Relaxed structures: Y2PtAs2

Films of Y2PtAs2 were cut with (10-10) or (11-20) faces. Each has the bulk's composition, and bare surfaces. Indices refer to the conventional cell of the ordered crystal (P63mc). The in-plane lattice was held at the bulk's, and all atoms relaxed.

Y2PtAs2 (P63mc), relaxed in r2SCAN:
{"group": "P6_3mc", "cell": {"a": 4.235, "c": 14.311}, "sites": [["As", "2a", 0, 0, 0.3856], ["As", "2b", "1/3", "2/3", 0.6426], ["Pt", "2a", 0, 0, 0.1262], ["Y", "2b", "1/3", "2/3", 0.0006], ["Y", "2b", "1/3", "2/3", 0.2695]]}

The (10-10) surface of Y2PtAs2 (P63mc), 14.7 Å film, relaxed in PBEsol:
40
Lattice="4.2436 0 0 0 13.6723 0 0 0 26.4782" pbc="T T F"
As 0 11.755 6.591
Y 0 6.839 6.786
Y 0 3.228 6.901
Pt 2.122 5.108 7.5
As 2.122 8.635 7.59
Pt 2.122 11.276 7.612
As 2.122 1.613 7.792
Y 0 13.629 8.847
As 0 5.051 9.046
Y 0 9.893 9.113
Y 2.122 6.93 10.033
As 2.122 11.785 10.086
Y 2.122 3.242 10.224
As 0 1.575 11.292
Pt 0 11.789 11.379
Pt 0 5.505 11.51
As 0 8.218 11.52
Y 2.122 0.001 12.391
As 2.122 4.834 12.652
Y 2.122 9.945 12.751
Y 0 3.108 13.727
As 0 11.67 13.826
Y 0 6.838 14.088
As 2.122 1.382 14.958
Pt 2.122 12.341 14.968
Pt 2.122 4.953 15.099
As 2.122 8.411 15.186
Y 0 10.078 16.254
Y 0 0.094 16.445
As 0 4.948 16.392
Y 2.122 3.057 17.366
As 2.122 11.888 17.432
Y 2.122 6.793 17.631
As 0 8.449 18.686
As 0 1.799 18.888
Pt 0 4.44 18.866
Pt 0 11.944 18.978
Y 2.122 10.064 19.577
Y 2.122 0.003 19.692
As 2.122 4.919 19.887

The (10-10) surface of Y2PtAs2 (P63mc), 14.7 Å film, relaxed in r2SCAN:
40
Lattice="4.2347 0 0 0 14.3077 0 0 0 26.4782" pbc="T T F"
As 0 12.355 6.607
Y 0 7.06 6.829
Y 0 3.399 6.854
Pt 2.117 5.242 7.425
Pt 2.117 12.388 7.636
As 2.117 1.74 7.821
As 2.117 8.719 7.795
Y 0 0.037 8.865
Y 0 10.402 8.898
As 0 5.221 9.024
As 2.117 12.318 10.088
Y 2.117 7.151 10.212
Y 2.117 3.312 10.253
Pt 0 12.448 11.336
As 0 1.649 11.419
As 0 8.771 11.428
Pt 0 5.308 11.467
Y 2.117 -0.001 12.572
Y 2.117 10.436 12.588
As 2.117 5.136 12.71
As 0 12.29 13.768
Y 0 3.282 13.89
Y 0 7.153 13.906
As 2.117 1.617 15.05
Pt 2.117 12.462 15.011
Pt 2.117 5.294 15.142
As 2.117 8.803 15.059
Y 0 10.465 16.225
Y 0 14.305 16.266
As 0 5.164 16.391
As 2.117 12.374 17.454
Y 2.117 3.248 17.58
Y 2.117 7.191 17.613
As 0 1.566 18.683
As 0 8.894 18.657
Pt 0 5.234 18.842
Pt 0 12.396 19.054
Y 2.117 10.553 19.624
Y 2.117 14.214 19.649
As 2.117 5.201 19.871

The (11-20) surface of Y2PtAs2 (P63mc), 8.5 Å film, relaxed in PBEsol:
40
Lattice="13.6723 0 0 0 7.3502 0 0 0 19.3668" pbc="T T F"
As 4.797 0.886 6.261
As 11.633 6.464 6.261
As 8.124 3.646 6.461
As 1.288 3.704 6.461
Y 10.021 1.546 6.643
Pt 5.458 3.347 6.623
Pt 12.294 4.003 6.623
Y 3.185 5.804 6.643
Y 13.635 1.209 6.869
Y 6.799 6.141 6.869
Y 3.18 2.462 8.246
Y 10.016 4.888 8.246
As 11.844 2.542 8.599
As 5.007 4.809 8.599
Pt 11.548 0.046 8.66
As 8.637 0.065 8.654
As 1.801 7.285 8.654
Pt 4.711 7.304 8.66
Y 6.855 2.335 8.778
Y 0.019 5.015 8.778
Y 0.019 1.34 10.589
Y 6.855 6.01 10.589
As 1.801 3.61 10.713
Pt 4.711 3.629 10.706
As 8.637 3.74 10.713
Pt 11.548 3.721 10.706
As 5.007 1.134 10.768
As 11.844 6.217 10.768
Y 10.016 1.213 11.121
Y 3.18 6.138 11.121
Y 6.799 2.466 12.497
Y 13.635 4.884 12.497
Pt 12.294 0.328 12.744
Y 3.185 2.129 12.723
Y 10.021 5.221 12.723
Pt 5.458 7.022 12.744
As 1.288 0.029 12.905
As 8.124 7.321 12.905
As 11.633 2.789 13.106
As 4.797 4.561 13.106

The (11-20) surface of Y2PtAs2 (P63mc), 8.5 Å film, relaxed in r2SCAN (doubtful):
40
Lattice="14.3077 0 0 0 7.3348 0 0 0 19.3668" pbc="T T F"
As 5.222 0.744 6.157
As 12.376 6.591 6.157
As 1.644 3.668 6.577
As 8.798 3.666 6.577
Pt 5.228 3.217 6.695
Pt 12.382 4.118 6.695
Y 10.488 1.43 6.763
Y 14.267 1.429 6.765
Y 3.334 5.904 6.763
Y 7.113 5.906 6.765
As 1.648 0 8.576
Pt 5.223 0.05 8.617
As 8.802 0 8.576
Y 3.312 2.396 8.559
Y 7.136 2.394 8.564
As 12.377 2.503 8.601
As 5.223 4.832 8.601
Y 10.466 4.939 8.559
Y 14.289 4.941 8.564
Pt 12.377 7.285 8.617
Pt 12.377 3.618 10.75
Pt 5.223 3.717 10.75
As 5.223 1.164 10.765
Y 10.466 1.272 10.808
Y 14.289 1.273 10.803
As 1.648 3.668 10.79
As 8.802 3.667 10.79
Y 3.312 6.063 10.808
Y 7.136 6.061 10.803
As 12.377 6.171 10.765
Y 3.334 2.237 12.604
Y 7.113 2.239 12.602
Y 10.488 5.098 12.604
Y 14.267 5.096 12.602
Pt 12.382 0.45 12.671
Pt 5.228 6.884 12.671
As 1.644 0.001 12.79
As 8.798 7.334 12.79
As 12.376 2.923 13.209
As 5.222 4.412 13.209
